Relaxed structures: R3m MoS2(0001) on P63mc InN(11-20)

4 cells of MoS2(0001) on 1 of InN(11-20), with [10-10] along [0001]; the film is strained by +4.0% and −3.5% in the plane and +0.4% along its normal. The learned potential PET-MAD placed the film on the substrate, for up to three pairs of terminations. DFT then relaxed up to 6 Å on each side of the interface, with the rest of the substrate held and the rest of the film rigid, and the same atoms of each slab alone.

The interface (26 In, 16 Mo, 26 N and 32 S atoms), relaxed in r2SCAN+rVV10:
100
Lattice="5.723 0 0 0 6.1322 0 0 0 60.48" pbc="T T F"
N 0.712 1.997 7.431
N 3.573 4.13 7.435
In 2.737 2.245 7.681
In 5.599 3.882 7.684
In 0.01 0.993 9.184
N 3.57 1.031 9.229
N 0.709 5.1 9.229
In 2.872 5.137 9.186
N 0.695 2.032 10.985
In 2.865 2.053 11.023
In 0.003 4.077 11.024
N 3.556 4.099 10.986
In 0.011 1.022 12.765
N 3.566 1.022 12.765
N 0.705 5.11 12.765
In 2.872 5.11 12.765
N 0.705 2.044 14.535
In 2.872 2.044 14.535
In 0.011 4.088 14.535
N 3.566 4.088 14.535
In 0.011 1.022 16.305
N 3.566 1.022 16.305
N 0.705 5.11 16.305
In 2.872 5.11 16.305
N 0.705 2.044 18.075
In 2.872 2.044 18.075
In 0.011 4.088 18.075
N 3.566 4.088 18.075
In 0.011 1.022 19.846
N 3.566 1.022 19.846
N 0.705 5.11 19.846
In 2.872 5.11 19.846
N 0.705 2.044 21.616
In 2.872 2.044 21.616
In 0.011 4.088 21.616
N 3.566 4.088 21.616
In 0.011 1.022 23.386
N 3.566 1.022 23.386
N 0.705 5.11 23.386
In 2.872 5.11 23.386
In 2.868 2.055 25.137
In 0.006 4.079 25.138
N 0.701 2.035 25.154
N 3.562 4.098 25.154
In 0.01 1.002 26.947
N 3.574 1.026 26.923
N 0.712 5.109 26.924
In 2.872 5.134 26.946
In 2.76 2.21 28.506
In 5.621 3.927 28.509
N 0.709 2.013 28.68
N 3.569 4.124 28.68
S 0.05 0.785 31.445
S 2.912 5.399 31.444
S 2.915 2.311 31.463
S 0.054 3.873 31.461
Mo 3.894 0.783 33.015
Mo 1.016 2.317 32.996
Mo 3.878 3.867 32.996
Mo 1.032 5.401 33.014
S 2.907 2.327 34.546
S 0.046 3.857 34.546
S 0.055 0.795 34.563
S 2.916 5.389 34.563
S 1.866 0.799 37.625
S 4.728 2.332 37.625
S 1.866 3.865 37.625
S 4.728 5.399 37.625
Mo 5.7 0.798 39.179
Mo 2.838 2.331 39.179
Mo 5.7 3.864 39.179
Mo 2.838 5.397 39.179
S 1.868 0.798 40.733
S 4.73 2.331 40.733
S 1.868 3.864 40.733
S 4.73 5.397 40.733
S 3.774 0.799 43.853
S 0.912 2.332 43.853
S 3.774 3.865 43.853
S 0.912 5.399 43.853
Mo 1.884 0.798 45.407
Mo 4.746 2.331 45.407
Mo 1.884 3.864 45.407
Mo 4.746 5.397 45.407
S 3.776 0.798 46.961
S 0.914 2.331 46.961
S 3.776 3.864 46.961
S 0.914 5.397 46.961
S 5.62 0.802 49.994
S 2.759 2.336 49.994
S 5.62 3.869 49.994
S 2.759 5.402 49.994
Mo 3.732 0.8 51.547
Mo 0.87 2.333 51.547
Mo 3.732 3.866 51.547
Mo 0.87 5.399 51.547
S 5.622 0.8 53.101
S 2.761 2.333 53.101
S 5.622 3.866 53.101
S 2.761 5.399 53.101

The strained slab of R3m MoS2(0001) alone (16 Mo and 32 S atoms), relaxed in r2SCAN+rVV10:
48
Lattice="5.723 0 0 0 6.1322 0 0 0 35.84" pbc="T T F"
S 0.038 0.801 7.107
S 2.9 2.335 7.107
S 0.038 3.868 7.107
S 2.9 5.401 7.107
Mo 3.869 0.801 8.66
Mo 1.008 2.334 8.66
Mo 3.869 3.867 8.66
Mo 1.008 5.4 8.66
S 0.036 0.802 10.213
S 2.897 2.336 10.213
S 0.036 3.869 10.213
S 2.897 5.402 10.213
S 1.887 0.807 13.257
S 4.749 2.34 13.257
S 1.887 3.873 13.257
S 4.749 5.406 13.257
Mo 5.721 0.806 14.812
Mo 2.859 2.339 14.812
Mo 5.721 3.872 14.812
Mo 2.859 5.405 14.812
S 1.889 0.805 16.366
S 4.75 2.338 16.366
S 1.889 3.872 16.366
S 4.75 5.404 16.366
S 3.795 0.807 19.485
S 0.933 2.34 19.485
S 3.795 3.873 19.485
S 0.933 5.406 19.485
Mo 1.905 0.806 21.039
Mo 4.767 2.339 21.039
Mo 1.905 3.872 21.039
Mo 4.767 5.405 21.039
S 3.796 0.805 22.593
S 0.935 2.338 22.593
S 3.796 3.872 22.593
S 0.935 5.404 22.593
S 5.641 0.81 25.626
S 2.78 2.343 25.626
S 5.641 3.876 25.626
S 2.78 5.409 25.626
Mo 3.753 0.807 27.179
Mo 0.891 2.34 27.179
Mo 3.753 3.873 27.179
Mo 0.891 5.406 27.179
S 5.643 0.808 28.733
S 2.781 2.341 28.733
S 5.643 3.874 28.733
S 2.781 5.407 28.733
